Relaxed structures: amorphous B75N25 at 1.995 g/cm³

A learned potential made each cell by melting and quenching, and DFT then relaxed it at 0 K.

A cell of the glass, at a fixed density (B75N25), relaxed in r2SCAN+rVV10:
100
Lattice="9.8864 0 0 0 9.8864 0 0 0 9.8864" pbc="T T T"
N 5.77 9.274 0.126
B 6.19 3.521 0.237
B 5.087 2.161 0.383
B 5.984 6.008 0.467
B 6.154 0.724 0.576
B 2.163 5.383 0.601
N 4.965 6.968 0.626
B 8.009 1.537 0.889
B 2.459 2.327 0.922
B 0.864 3.17 0.872
N 7.381 5.913 0.899
B 5.326 8.322 1.131
B 9.769 1.647 1.179
B 1.795 0.68 1.363
N 2.284 9.269 1.496
B 7.505 3.231 1.593
B 5.178 1.368 1.889
N 2.486 4.978 1.945
B 5.74 2.902 2.124
B 8.1 5.626 2.136
B 6.88 1.258 2.239
B 1.956 3.549 2.225
B 1.966 8.268 2.403
B 0.147 3.006 2.519
N 5.19 8.637 2.531
B 2.625 1.877 2.657
B 0.729 1.277 2.832
B 8.49 3.856 2.856
B 3.199 5.842 2.908
N 3.011 7.281 2.918
B 5.523 0.105 3.014
N 0.59 8.343 3.097
N 8.693 6.418 3.208
B 4.236 1.543 3.318
B 7.144 2.764 3.291
B 4.351 7.738 3.335
B 0.079 9.673 3.448
B 9.205 7.826 3.475
B 1.453 2.675 3.646
B 7.06 0.554 3.932
B 5.471 3.274 3.857
B 8.722 5.165 3.98
B 4.53 5.607 4.097
B 8.445 9.315 4.384
N 4.864 6.974 4.514
N 5.419 4.566 4.604
B 5.402 0.625 4.741
B 6.509 2.061 4.837
B 4.639 2.151 4.938
B 1.75 3.016 5.315
B 9.612 0.262 5.397
B 5.796 7.034 5.537
B 9.042 4.607 5.653
B 8.282 8.236 5.766
N 9.268 1.586 5.924
B 8.033 2.264 5.861
N 0.972 9.467 5.859
B 5.971 4.507 5.955
N 6.996 7.566 6.039
B 2.236 0.22 6.114
B 3.461 2.857 6.055
B 0.765 4.222 6.121
B 4.809 0.045 6.258
B 2.489 4.307 6.274
N 3.462 9.362 6.381
B 6.598 2.807 6.527
B 2.142 1.79 6.583
B 0.485 2.435 6.575
N 9.305 7.806 6.749
B 0.779 8.305 6.667
B 7.963 3.846 6.777
N 5.778 5.773 6.808
B 6.913 6.653 7.163
B 3.727 4.187 7.333
B 9.603 3.928 7.351
B 3.182 8.419 7.442
N 5.54 0.25 7.54
N 1.858 7.838 7.545
B 6.223 1.527 7.754
B 3.034 2.637 7.917
B 5.111 4.957 7.939
B 9.049 6.981 7.911
B 1.371 2.023 8.138
N 7.719 6.593 8.284
N 4.169 8.15 8.47
B 1.594 6.896 8.596
B 8.505 4.026 8.653
N 0.248 6.371 8.665
B 5.216 9.185 8.664
B 0.128 4.964 8.911
B 7.561 5.433 9.248
B 6.628 1.941 9.337
B 2.038 3.154 9.273
N 5.919 4.886 9.267
B 3.635 2.425 9.497
B 3.873 7.175 9.533
N 2.604 6.46 9.579
B 1.106 1.664 9.806
B 7.859 2.971 9.822
N 1.201 4.387 9.803

A cell of the glass, at a fixed density (B75N25), relaxed in r2SCAN+rVV10:
100
Lattice="9.8864 0 0 0 9.8864 0 0 0 9.8864" pbc="T T T"
B 2.389 0.784 0.034
B 6.227 3.117 0.039
B 0.619 8.415 0.094
N 7.598 8.915 0.225
N 6.036 6.869 0.314
B 4.409 0.369 0.368
B 9.037 9.364 0.425
B 0.991 1.808 0.454
N 7.323 2.316 0.54
B 0.95 3.577 0.461
B 2.212 5.796 0.473
B 2.517 3.023 0.616
B 3.665 1.868 0.748
N 5.897 4.373 0.703
B 2.085 9.138 0.895
B 9.631 0.81 1.532
B 1.44 0.618 1.638
B 0.42 9.014 1.734
B 4.203 9.193 1.715
B 1.148 4.487 1.827
B 5.714 7.059 1.757
B 7.83 2.538 1.897
B 6.443 4.659 2.008
B 4.302 1.047 2.108
B 2.155 5.932 2.144
B 3.09 2.292 2.351
N 5.172 8.254 2.389
N 8.845 1.657 2.468
B 2.81 9.75 2.511
N 6.221 5.967 2.592
N 7.314 3.68 2.652
B 2.718 3.708 3.093
B 1.002 8.17 3.132
B 1.988 1.199 3.169
B 1.497 4.875 3.353
B 4.946 1.165 3.709
B 1.768 6.654 3.689
B 5.743 8.603 3.702
B 9.343 1.877 3.807
B 6.849 6.334 3.825
B 7.96 4.054 3.881
B 1.88 9.591 3.96
B 4.01 3.557 4.21
N 5.502 0.001 4.375
N 7.791 5.399 4.441
N 6.664 7.665 4.361
B 0.895 1.163 4.528
N 4.752 2.357 4.502
N 8.877 3.096 4.502
B 1.705 8.129 4.684
B 2.231 3.886 4.76
B 1.305 5.379 4.997
B 9.841 3.608 5.399
B 8.681 5.916 5.431
B 2.337 6.688 5.401
B 4.532 4.679 5.548
B 7.393 8.051 5.549
B 1.625 9.523 5.645
B 1.358 2.644 5.664
B 5.945 0.189 5.776
N 9.874 5.056 5.779
B 5.185 2.436 5.898
B 3.97 6.109 5.988
N 8.501 7.218 6.045
B 1.516 1.151 6.185
B 2.572 4.958 6.193
N 7.044 9.257 6.264
N 5.322 3.792 6.401
B 1.629 7.889 6.415
N 5.471 1.252 6.623
B 3.326 7.182 6.932
B 9.354 7.825 7.079
B 0.388 5.224 7.288
B 7.88 9.78 7.322
B 1.426 2.388 7.403
N 9.143 9.165 7.556
B 5.868 3.953 7.747
B 1.902 4.154 7.668
B 0.787 6.87 7.677
B 2.33 7.908 8.019
B 5.82 1.391 8.096
N 9.16 4.603 8.175
N 7.333 0.895 8.29
N 6.572 5.157 8.341
N 5.731 2.821 8.611
B 7.988 5.406 8.56
B 1.165 1.143 8.664
B 0.444 4.033 8.744
B 0.097 9.593 8.711
B 1.837 9.273 8.947
B 9.689 7.138 9.043
N 5.351 0.288 9.169
B 2.284 4.39 9.346
N 8.361 6.65 9.304
B 1.503 6.949 9.302
B 8.041 1.632 9.367
B 6.685 9.777 9.372
B 9.526 1.094 9.625
B 6.026 5.505 9.693
B 7.308 7.501 9.884

A cell of the glass, at a fixed density (B75N25), relaxed in r2SCAN+rVV10:
100
Lattice="9.8864 0 0 0 9.8864 0 0 0 9.8864" pbc="T T T"
N 6.276 4.747 0.097
N 7.322 6.997 0.057
B 2.115 7.183 0.178
B 9.176 2.377 0.287
B 1.5 1.577 0.441
N 5.044 2.511 0.467
B 7.246 5.667 0.651
B 0.84 6.023 0.718
B 5.848 3.644 0.94
B 1.769 8.772 0.943
N 2.88 1.293 1.023
B 7.014 7.828 1.213
B 9.591 0.977 1.285
N 5.706 8.504 1.256
B 4.102 1.966 1.398
B 0.507 2.863 1.359
B 0.856 4.585 1.528
B 2.871 9.839 1.49
N 7.913 5.431 1.902
B 1.798 7.393 1.894
N 6.228 3.649 2.337
N 7.892 7.78 2.334
B 0.654 6.142 2.429
B 8.736 6.559 2.465
B 5.239 8.918 2.506
N 3.735 9.378 2.711
N 4.503 1.891 2.805
B 0.958 3.58 2.77
B 7.267 4.542 2.811
B 9.415 0.698 3.002
B 0.472 2.07 3.103
B 3.03 7.975 3.135
B 5.636 2.73 3.256
B 7.607 8.721 3.365
B 4.123 0.731 3.513
B 1.777 6.789 3.627
N 6.187 9.078 3.584
B 0 6.545 3.948
B 8.84 9.494 4.117
N 7.672 4.557 4.201
B 0.63 9.64 4.241
B 1.116 3.183 4.387
B 3.321 7.063 4.417
B 8.91 5.248 4.472
N 6.09 2.668 4.629
B 1.228 1.236 4.829
B 0.934 7.966 4.764
B 5.887 9.692 4.82
N 4.614 0.601 4.926
B 9.208 1.015 4.883
B 7.126 3.583 5.142
B 2.722 5.653 5.114
B 0.163 4.314 5.274
B 5.096 2.008 5.416
N 2.447 1.401 5.532
B 9.874 2.402 5.545
B 1.888 4.285 5.55
B 3.388 0.392 5.845
B 3.934 6.591 5.89
N 6.796 9.693 5.911
B 8.28 9.684 5.853
B 2.868 2.641 6.234
N 4.351 2.61 6.441
B 1.287 7.61 6.423
N 7.69 3.499 6.477
B 9.154 3.644 6.545
B 0.72 4.648 6.922
B 5.146 6.443 6.851
N 3.343 9.473 6.963
B 6.219 9.198 7.097
B 2.701 6.904 7.163
B 2.004 3.592 7.308
B 8.75 8.765 7.281
B 0.423 2.787 7.452
B 0.98 6.236 7.513
B 2.197 8.608 7.501
B 4.966 3.178 7.586
B 4.589 9.124 7.579
B 7.443 2.722 7.679
B 0.306 7.993 7.792
N 6.011 6.291 7.957
N 7.337 8.598 8.006
N 6.132 2.475 8.138
N 4.47 4.335 8.253
B 3.05 4.58 8.279
B 8.868 2.435 8.563
B 6.891 7.269 8.622
B 2.442 6.099 8.7
B 0.533 1.663 8.818
B 5.581 5.118 8.781
B 3.122 7.761 8.803
N 4.392 8.549 8.912
B 7.498 9.846 9.027
B 0.705 6.785 9.13
B 1.37 8.507 9.15
B 5.768 1.765 9.339
N 6.171 0.356 9.449
B 8.964 0.722 9.472
B 0.661 0.166 9.828
B 5.288 9.073 9.849

A cell of the glass, at a fixed density (B75N25), relaxed in r2SCAN+rVV10:
100
Lattice="9.8864 0 0 0 9.8864 0 0 0 9.8864" pbc="T T T"
B 5.182 8.871 0.139
B 0.646 8.227 0.329
B 5.348 0.82 0.358
B 5.719 7.082 0.373
B 1.587 3.614 0.462
B 2.351 8.141 0.537
B 2.572 2.191 0.658
B 6.658 2.209 0.876
B 4.921 2.371 1.044
B 6.988 5.995 1.044
B 2.859 6.495 0.957
B 3.735 9.142 1.1
N 8.516 0.089 1.3
B 3.704 0.966 1.35
B 9.434 7.363 1.319
B 7.578 1.04 1.46
B 8.633 5.793 1.531
B 4.503 6.44 1.498
B 1.29 2.294 1.705
B 1.928 5.277 1.711
B 5.038 8.128 1.788
B 5.812 3.453 1.881
B 7.827 7.312 1.851
B 1.046 3.921 2.037
B 5.595 5.304 2.115
B 3.292 7.77 2.071
B 8.759 8.714 2.177
B 2.963 2.017 2.527
B 0.056 5.271 2.454
B 4.388 2.943 2.696
B 1.46 1.132 2.812
B 7.085 5.965 2.781
N 5.847 8.493 2.957
B 7.227 8.225 3.246
B 3.024 0.46 3.332
B 1.445 4.916 3.302
B 5.528 4.062 3.387
B 8.528 5.098 3.368
B 0.047 8.34 3.429
B 2.547 8.268 3.524
B 1.364 9.604 3.685
B 5.647 5.64 3.89
B 7.101 4.798 4.107
B 0.042 5.813 4.312
N 9.68 7.282 4.427
B 5.649 8.153 4.438
N 7.268 7.973 4.683
B 4.114 0.382 4.754
N 1.412 4.766 4.832
N 4.977 6.701 4.801
N 2.562 7.727 4.889
B 3.436 6.594 5.022
B 8.433 4.86 5.064
N 4.987 9.222 5.213
N 1.36 9.758 5.183
B 8.372 7.293 5.287
B 0.825 3.463 5.38
B 2.825 5.052 5.392
N 4.056 1.537 5.643
N 1.669 2.354 5.565
B 3.114 2.603 5.674
B 1.605 8.46 5.774
B 9.096 3.54 5.854
B 1.097 1.017 5.957
N 3.589 3.965 5.988
B 5.322 6.576 6.352
B 4.958 4.059 6.584
B 5.139 9.048 6.632
B 5.075 1.575 6.689
B 8.461 6.177 6.719
N 5.733 5.265 6.824
N 8.501 2.72 6.916
N 5.713 2.847 6.959
N 1.018 8.221 7.081
N 0.351 0.792 7.197
B 7.137 5.154 7.179
N 5.164 7.69 7.224
N 5.253 0.346 7.431
B 7.064 3.131 7.399
N 9.711 5.937 7.557
B 0.985 6.825 7.571
B 9.183 1.616 7.666
B 0.488 9.333 7.829
N 2.2 6.354 8.124
B 8.172 3.901 8.293
B 9.738 4.743 8.446
B 4.515 0.288 8.699
B 2.322 5.035 8.683
B 4.806 7.532 8.716
N 8.586 1.396 8.978
N 1.124 4.256 9.041
B 3.052 7.182 9.044
N 3.68 4.673 9.167
B 3.622 8.817 9.239
N 0.038 9.167 9.229
B 7.671 2.436 9.378
B 3.941 1.721 9.59
B 3.666 3.343 9.738
B 4.209 6.045 9.685
B 9.018 0.234 9.78

A cell of the glass, at a fixed density (B75N25), relaxed in r2SCAN+rVV10:
100
Lattice="9.8864 0 0 0 9.8864 0 0 0 9.8864" pbc="T T T"
B 0.218 7.133 0.022
B 0.275 1.419 0.107
N 7.4 6.014 0.121
B 1.495 9.848 0.11
B 1.973 1.657 0.247
N 5.714 4.201 0.284
B 8.435 6.991 0.576
B 9.617 9.751 0.587
B 7.096 4.711 0.657
B 1.826 4.16 0.888
B 5.668 8.229 1
B 8.097 8.875 1.007
N 6.638 9.556 0.972
B 2.578 9.252 1.29
B 0.736 2.556 1.387
B 2.443 2.633 1.53
B 4.935 3.974 1.535
N 7.844 3.816 1.561
N 4.036 8.604 1.567
B 9.757 6.586 1.691
B 1.349 7.479 1.684
B 9.273 3.683 1.954
B 3.325 4.043 1.951
B 0.469 5.02 2.031
N 2.524 6.699 1.967
B 1.077 9.082 2.112
B 6.387 0.592 2.174
B 2.197 5.302 2.207
B 3.779 7.232 2.202
B 7.016 2.863 2.277
B 8.449 7.658 2.316
B 6.073 7.269 2.399
B 9.209 9.338 2.361
B 3.946 9.791 2.44
N 5.638 3.176 2.542
N 7.431 1.49 2.567
N 5.046 0.78 2.688
B 8.769 1.042 2.844
B 2.269 0.204 2.864
B 1.679 1.817 2.909
N 4.885 6.66 2.93
B 4.679 2.179 3.017
B 0.007 2.314 3.002
B 0.149 7.854 3.006
N 7.312 7.173 3.136
B 3.092 2.76 3.17
B 9.841 4.054 3.508
B 2.946 4.46 3.649
B 1.313 4.866 3.667
B 1.443 3.059 4.171
B 4.914 5.955 4.209
B 2.499 9.393 4.27
B 7.324 6.64 4.486
N 3.838 5.111 4.655
B 0.347 7.275 4.724
B 0.191 5.399 4.812
N 6.073 6.206 5.072
B 8.781 6.449 5.447
N 2.593 8.906 5.521
B 1.286 8.188 5.806
B 1.097 2.419 5.913
B 9.26 4.758 6.035
B 1.145 4.168 6.12
B 3.534 5.186 6.065
B 9.299 1.754 6.316
B 9.616 7.8 6.341
B 5.839 6.207 6.502
N 2.347 4.716 6.737
B 3.399 9.348 6.737
B 9.582 3.311 6.791
N 4.476 5.939 6.929
B 0.784 0.862 7.025
B 8.151 6.977 7.005
B 8.901 0.399 7.054
N 3.481 0.842 7.126
B 2.246 1.729 7.106
B 0.567 9.04 7.172
N 6.864 6.589 7.505
N 4.044 8.344 7.541
B 3.708 6.924 7.626
B 8.852 8.721 7.777
B 4.388 1.183 8.174
B 9.458 2.127 8.181
B 2.309 5.04 8.191
N 2.543 6.495 8.364
B 1.332 1.852 8.545
B 4.968 8.673 8.58
N 5.239 0.179 8.796
N 4.282 2.495 8.801
B 2.774 2.814 8.89
B 1.406 7.048 8.882
B 8.035 2.096 8.984
B 6.547 6.72 8.995
B 0.627 8.729 9.019
N 2.178 4.147 9.279
N 6.748 1.961 9.399
B 5.49 3.01 9.4
B 8.886 8.36 9.443
N 5.607 7.692 9.454
B 6.274 0.575 9.657
